Relaxed structures from a DFT study of gaseous MgH2; name: magnesium dihydride

They can include metastable forms and fragments. An ion may have rearranged or come apart. Learned potentials proposed many of the starting structures.

The neutral form of MgH2 (2 H and 1 Mg atoms, singlet), relaxed in ωB97X-D3(BJ):
3
pbc="F F F"
Mg 0 0 0
H -1.458 0.3 0.828
H 1.458 -0.3 -0.827

The cation of MgH2 (2 H and 1 Mg atoms, charge +1, doublet), relaxed in ωB97X-D3(BJ):
3
pbc="F F F"
Mg -1.058 -0.738 1.006
H 0.747 0.062 -0.503
H 0.312 0.676 -0.503

The anion of MgH2 (2 H and 1 Mg atoms, charge -1, doublet), relaxed in ωB97X-D3(BJ):
3
pbc="F F F"
Mg 0.066 -0.473 0.289
H -1.387 0.513 0.62
H 1.321 -0.04 -0.908
